Relaxed structures: Pm-3m HoRh(110) on P-3m1 Ni2In3(10-10)

7 cells of HoRh(110) on 5 of Ni2In3(10-10), with [2-21] along [2-423]; the film is strained by +3.6% and −1.3% in the plane and −0.9% along its normal. The learned potential PET-MAD placed the film on the substrate, for up to three pairs of terminations. DFT then relaxed up to 6 Å on each side of the interface, with the rest of the substrate held and the rest of the film rigid, and the same atoms of each slab alone.

The interface (35 Ho, 60 In, 40 Ni and 35 Rh atoms), relaxed in r2SCAN+rVV10:
170
Lattice="-8.7541 5.2639 0 -4.3771 -10.5279 0 0 0 40.32" pbc="T T F"
In -10.939 -5.542 7.319
In -6.562 -5.542 7.319
In -10.939 -0.278 7.319
In -6.562 -0.278 7.319
In -2.185 -0.278 7.319
In -4.379 -8.641 8.475
In -8.756 -3.377 8.475
In -4.379 -3.377 8.475
In -8.756 1.887 8.475
In -4.379 1.887 8.475
Ni -8.751 -5.994 8.598
Ni -4.374 -5.994 8.598
Ni -8.751 -0.73 8.598
Ni -4.374 -0.73 8.598
Ni -8.751 4.534 8.598
In -6.565 -7.161 9.915
Ni -10.942 -4.531 9.859
Ni -6.565 -4.531 9.859
Ni -2.188 -4.531 9.859
In -10.942 -1.898 9.915
In -6.565 -1.898 9.915
In -2.188 -1.898 9.915
Ni -6.565 0.732 9.859
Ni -2.188 0.732 9.859
In -6.565 3.366 9.915
In -4.377 -10.494 11.113
In -8.754 -5.23 11.113
In -4.377 -5.23 11.113
In -8.754 0.034 11.113
In -4.377 0.034 11.113
In -6.567 -8.681 12.403
Ni -10.941 -6.025 12.395
Ni -6.564 -6.025 12.395
In -10.944 -3.417 12.403
In -6.567 -3.417 12.403
In -2.19 -3.417 12.403
Ni -10.941 -0.761 12.395
Ni -6.564 -0.761 12.395
Ni -2.187 -0.761 12.395
In -6.567 1.847 12.403
Ni -4.377 -9.784 13.64
In -8.754 -7.126 13.64
In -4.377 -7.126 13.64
Ni -8.754 -4.52 13.64
Ni -4.377 -4.52 13.64
In -8.754 -1.862 13.64
In -4.377 -1.862 13.64
Ni -8.754 0.744 13.64
Ni -4.377 0.744 13.64
In -8.754 3.402 13.64
In -10.943 -5.264 14.904
In -6.566 -5.264 14.904
In -2.188 -5.264 14.904
In -6.566 0 14.904
In -2.188 0 14.904
In -4.377 -8.666 16.167
Ni -8.754 -6.008 16.167
Ni -4.377 -6.008 16.167
In -8.754 -3.402 16.167
In -4.377 -3.402 16.167
Ni -8.754 -0.744 16.167
Ni -4.377 -0.744 16.167
In -8.754 1.862 16.167
In -4.377 1.862 16.167
Ni -8.754 4.52 16.167
Ni -6.56 -4.564 17.343
Ni -10.985 -4.555 17.384
In -2.202 -1.866 17.356
In -10.949 -1.818 17.411
Ni -6.518 0.687 17.365
Ni -2.182 0.745 17.418
In -6.549 3.39 17.41
In -6.548 -7.149 17.509
Ni -2.235 -4.481 17.47
In -6.565 -1.957 17.634
In -8.717 0.216 18.616
In -8.686 -5.213 18.67
In -0.125 -0.159 18.741
In -4.294 -0.08 18.697
In -4.467 -5.146 18.754
In -11.108 -3.48 19.778
In -6.348 1.743 19.847
Ni -10.983 -6.031 19.855
Ni -10.964 -0.663 19.927
In -2.085 -3.326 19.985
Ni -6.525 -0.786 20.042
In -6.465 -8.72 20.08
Ni -6.53 -6.088 20.068
In -8.778 -1.997 20.375
Ni -1.936 -0.776 20.946
Ni -8.993 -4.386 21.067
In -6.527 -3.729 21.092
Ni -4.185 0.867 21.144
Ni -4.267 -9.88 21.204
In -4.2 -7.157 21.223
In -8.948 -6.912 21.167
In -4.381 -1.724 21.198
Ni -8.648 0.444 21.198
In -8.351 3.108 21.219
Ni -4.037 -4.537 21.252
Ho -10.878 -4.092 23.075
Ho -6.019 0.566 23.084
Ho -2.617 -3.304 23.239
Rh -8.074 -5.059 23.35
Ho -8.396 -1.765 23.332
Rh -11.172 -0.914 23.258
Ho -7.54 -8.055 23.413
Rh -3.215 -0.308 23.381
Rh -6.327 3.522 23.358
Rh -4.856 -8.473 23.521
Ho -5.3 -5.487 23.478
Rh -5.606 -2.586 23.458
Rh -8.691 1.415 23.481
Ho -0.482 -0.751 23.552
Ho -9.348 -5.956 25.625
Rh -9.643 -2.914 25.627
Rh -7.157 -0.652 25.643
Ho -3.619 -7.406 25.68
Rh -12.135 -5.106 25.722
Rh -4.005 -4.378 25.712
Ho -6.896 -3.661 25.73
Rh -1.552 -2.153 25.748
Ho -4.375 -1.404 25.667
Ho -9.95 0.111 25.698
Rh -4.658 1.555 25.663
Ho -7.447 2.38 25.697
Rh -6.503 -6.691 25.753
Ho -1.856 0.874 25.872
Rh -4.964 -8.544 28.056
Ho -7.778 -7.792 28.056
Ho -5.277 -5.536 28.056
Rh -8.091 -4.784 28.056
Ho -10.905 -4.032 28.056
Ho -2.776 -3.28 28.056
Rh -5.59 -2.528 28.056
Ho -8.403 -1.776 28.056
Rh -11.217 -1.024 28.056
Rh -3.088 -0.272 28.056
Ho -5.902 0.48 28.056
Rh -8.716 1.232 28.056
Rh -6.215 3.488 28.056
Ho -9.029 4.24 28.056
Ho -3.711 -7.415 30.448
Ho -9.338 -5.911 30.448
Ho -6.837 -3.655 30.448
Ho -4.336 -1.399 30.448
Ho -9.964 0.105 30.448
Ho -1.835 0.857 30.448
Ho -7.462 2.361 30.448
Rh -6.526 -6.666 30.532
Rh -12.153 -5.162 30.532
Rh -4.025 -4.41 30.532
Rh -9.652 -2.906 30.532
Rh -1.523 -2.154 30.532
Rh -7.151 -0.65 30.532
Rh -4.65 1.606 30.532
Rh -4.96 -8.547 32.658
Rh -8.086 -4.787 32.658
Rh -5.585 -2.531 32.658
Rh -11.213 -1.027 32.658
Rh -3.084 -0.275 32.658
Rh -8.712 1.229 32.658
Rh -6.21 3.485 32.658
Ho -7.776 -7.791 32.891
Ho -5.275 -5.535 32.891
Ho -10.903 -4.031 32.891
Ho -2.774 -3.279 32.891
Ho -8.402 -1.775 32.891
Ho -5.9 0.481 32.891
Ho -9.027 4.241 32.891

The strained slab of Pm-3m HoRh(110) alone (35 Ho and 35 Rh atoms), relaxed in r2SCAN+rVV10:
70
Lattice="-8.7541 5.2639 0 -4.3771 -10.5279 0 0 0 23.04" pbc="T T F"
Ho -7.796 -7.81 6.769
Ho -5.295 -5.554 6.769
Ho -10.923 -4.05 6.769
Ho -2.794 -3.298 6.769
Ho -8.422 -1.794 6.769
Ho -5.92 0.462 6.769
Ho -9.047 4.222 6.769
Rh -4.982 -8.564 7.006
Rh -8.108 -4.804 7.006
Rh -5.607 -2.548 7.006
Rh -11.235 -1.044 7.006
Rh -3.106 -0.292 7.006
Rh -8.734 1.212 7.006
Rh -6.232 3.468 7.006
Rh -6.546 -6.682 9.113
Rh -12.174 -5.178 9.113
Rh -4.045 -4.426 9.113
Rh -9.673 -2.922 9.113
Rh -1.544 -2.17 9.113
Rh -7.172 -0.666 9.113
Rh -4.67 1.589 9.113
Ho -3.733 -7.434 9.164
Ho -9.36 -5.93 9.164
Ho -6.859 -3.674 9.164
Ho -4.358 -1.418 9.164
Ho -9.986 0.086 9.164
Ho -1.857 0.838 9.164
Ho -7.484 2.342 9.164
Rh -4.983 -8.562 11.517
Ho -7.797 -7.81 11.517
Ho -5.296 -5.554 11.517
Rh -8.11 -4.802 11.517
Ho -10.923 -4.05 11.517
Ho -2.794 -3.298 11.517
Rh -5.608 -2.546 11.517
Ho -8.422 -1.794 11.517
Rh -11.236 -1.043 11.517
Rh -3.107 -0.291 11.517
Ho -5.921 0.461 11.517
Rh -8.735 1.213 11.517
Rh -6.234 3.469 11.517
Ho -9.047 4.221 11.517
Ho -3.73 -7.434 13.91
Ho -9.357 -5.93 13.91
Ho -6.856 -3.674 13.91
Ho -4.355 -1.418 13.91
Ho -9.982 0.086 13.91
Ho -1.854 0.838 13.91
Ho -7.481 2.342 13.91
Rh -6.545 -6.685 13.994
Rh -12.172 -5.181 13.994
Rh -4.043 -4.429 13.994
Rh -9.671 -2.925 13.994
Rh -1.542 -2.173 13.994
Rh -7.17 -0.669 13.994
Rh -4.669 1.587 13.994
Rh -4.979 -8.565 16.12
Rh -8.105 -4.806 16.12
Rh -5.604 -2.55 16.12
Rh -11.232 -1.046 16.12
Rh -3.103 -0.294 16.12
Rh -8.73 1.21 16.12
Rh -6.229 3.466 16.12
Ho -7.795 -7.81 16.353
Ho -5.294 -5.554 16.353
Ho -10.922 -4.05 16.353
Ho -2.793 -3.298 16.353
Ho -8.42 -1.794 16.353
Ho -5.919 0.462 16.353
Ho -9.046 4.222 16.353

The interface (35 Ho, 60 In, 40 Ni and 35 Rh atoms), relaxed in r2SCAN+rVV10:
170
Lattice="-8.7541 5.2639 0 -4.3771 -10.5279 0 0 0 40.32" pbc="T T F"
In -6.566 -8.797 7.352
In -10.943 -3.533 7.352
In -6.566 -3.533 7.352
In -2.189 -3.533 7.352
In -6.566 1.73 7.352
Ni -10.94 -6.103 7.596
Ni -6.563 -6.103 7.596
Ni -10.94 -0.839 7.596
Ni -6.563 -0.839 7.596
Ni -2.186 -0.839 7.596
In -8.753 -7.135 8.463
In -4.376 -7.135 8.463
In -8.753 -1.871 8.463
In -4.376 -1.871 8.463
In -8.753 3.392 8.463
Ni -4.379 -9.821 8.582
Ni -8.756 -4.557 8.582
Ni -4.379 -4.557 8.582
Ni -8.756 0.707 8.582
Ni -4.379 0.707 8.582
In -10.943 -5.265 9.939
In -6.565 -5.265 9.939
In -2.188 -5.265 9.939
In -6.565 -0.001 9.939
In -2.188 -0.001 9.939
In -4.378 -8.661 11.085
In -8.755 -3.397 11.085
In -4.378 -3.397 11.085
In -8.755 1.867 11.085
In -4.378 1.867 11.085
Ni -8.752 -6.031 11.165
Ni -4.375 -6.031 11.165
Ni -8.752 -0.767 11.165
Ni -4.375 -0.767 11.165
Ni -8.752 4.496 11.165
In -6.566 -7.126 12.405
Ni -10.943 -4.52 12.405
Ni -6.566 -4.52 12.405
Ni -2.188 -4.52 12.405
In -10.943 -1.862 12.405
In -6.566 -1.862 12.405
In -2.188 -1.862 12.405
Ni -6.566 0.744 12.405
Ni -2.188 0.744 12.405
In -6.566 3.402 12.405
In -8.754 -5.264 13.669
In -4.377 -5.264 13.669
In -8.754 0 13.669
In -4.377 0 13.669
In 0 0 13.669
In -6.566 -8.666 14.933
Ni -10.943 -6.008 14.933
Ni -6.566 -6.008 14.933
In -10.943 -3.402 14.933
In -6.566 -3.402 14.933
In -2.188 -3.402 14.933
Ni -10.943 -0.744 14.933
Ni -6.566 -0.744 14.933
Ni -2.188 -0.744 14.933
In -6.566 1.862 14.933
In -8.763 -7.086 16.094
Ni -4.411 -9.783 16.207
In -4.38 -7.123 16.197
Ni -8.756 -4.498 16.216
Ni -4.353 -4.513 16.19
In -8.751 -1.855 16.189
In -4.379 -1.842 16.159
Ni -8.795 0.742 16.224
Ni -4.344 0.749 16.169
In -8.751 3.401 16.217
In -6.523 -5.323 17.434
In -6.533 -0.012 17.399
In -10.973 -5.272 17.45
In -10.982 -0.127 17.518
In -2.205 -0.111 17.512
In -4.262 1.994 18.521
Ni -8.755 -5.936 18.571
In -4.262 -3.309 18.626
In -4.338 -8.601 18.713
Ni -8.725 -0.666 18.651
In -8.84 -3.287 18.762
In -8.969 1.97 18.785
Ni -8.771 4.58 18.759
Ni -4.407 -5.978 18.933
Ni -4.387 -0.648 18.925
Ni -6.727 0.813 19.732
Ni -6.609 -4.443 19.763
Ni -2.222 -4.571 19.994
Ni -10.876 -4.546 19.954
Ni -2.284 0.729 19.956
In -6.499 -1.845 20.072
In -6.593 3.378 20.085
In -6.422 -7.207 20.413
In -11.034 -1.956 20.586
In -2.413 -1.879 20.677
In -8.602 -5.401 21.022
In -8.699 -0.069 21.129
In -4.672 0.931 21.112
In -4.401 -10.338 21.175
In -4.555 -4.676 21.203
Ho -7.684 -3.347 23.198
Ho -2.559 1.073 23.245
Ho -8.31 2.584 23.196
Ho -4.519 -7.197 23.288
Rh -7.383 -6.394 23.308
Ho -2.137 -4.815 23.261
Ho -5.124 -1.22 23.302
Ho -10.366 -5.562 23.378
Rh -10.506 -2.611 23.357
Rh -5.543 1.959 23.432
Rh -2.327 -1.895 23.46
Rh -7.908 -0.447 23.56
Rh -4.264 -10.133 23.706
Rh -4.961 -4.062 23.657
Ho -8.612 -7.525 25.631
Rh -8.945 -4.488 25.643
Rh -9.543 1.506 25.649
Rh -5.798 -8.26 25.668
Rh -3.319 -6.015 25.667
Ho -6.168 -5.294 25.704
Rh -6.434 -2.258 25.675
Ho -9.254 -1.483 25.677
Rh -3.913 -0.007 25.654
Ho -6.712 0.765 25.706
Rh -7.075 3.729 25.681
Ho -11.724 -3.696 25.781
Ho -3.607 -3.013 25.763
Ho -1.126 -0.796 25.759
Rh -4.243 -10.153 28.051
Ho -4.555 -7.145 28.051
Rh -7.369 -6.393 28.051
Ho -10.183 -5.641 28.051
Ho -2.054 -4.889 28.051
Rh -4.868 -4.137 28.051
Ho -7.682 -3.386 28.051
Rh -10.496 -2.634 28.051
Rh -2.367 -1.882 28.051
Ho -5.181 -1.13 28.051
Rh -7.994 -0.378 28.051
Ho -2.679 1.126 28.051
Rh -5.493 1.878 28.051
Ho -8.307 2.63 28.051
Ho -8.617 -7.521 30.444
Ho -6.116 -5.265 30.444
Ho -11.743 -3.761 30.444
Ho -3.614 -3.009 30.444
Ho -9.242 -1.505 30.444
Ho -1.113 -0.753 30.444
Ho -6.741 0.751 30.444
Rh -5.804 -8.276 30.528
Rh -3.303 -6.02 30.528
Rh -8.931 -4.516 30.528
Rh -6.429 -2.26 30.528
Rh -3.928 -0.004 30.528
Rh -9.556 1.5 30.528
Rh -7.055 3.756 30.528
Rh -4.238 -10.157 32.654
Rh -7.365 -6.397 32.654
Rh -4.864 -4.141 32.654
Rh -10.491 -2.637 32.654
Rh -2.362 -1.885 32.654
Rh -7.99 -0.381 32.654
Rh -5.489 1.875 32.654
Ho -4.553 -7.145 32.887
Ho -10.181 -5.641 32.887
Ho -2.052 -4.889 32.887
Ho -7.68 -3.385 32.887
Ho -5.179 -1.129 32.887
Ho -2.678 1.127 32.887
Ho -8.305 2.631 32.887
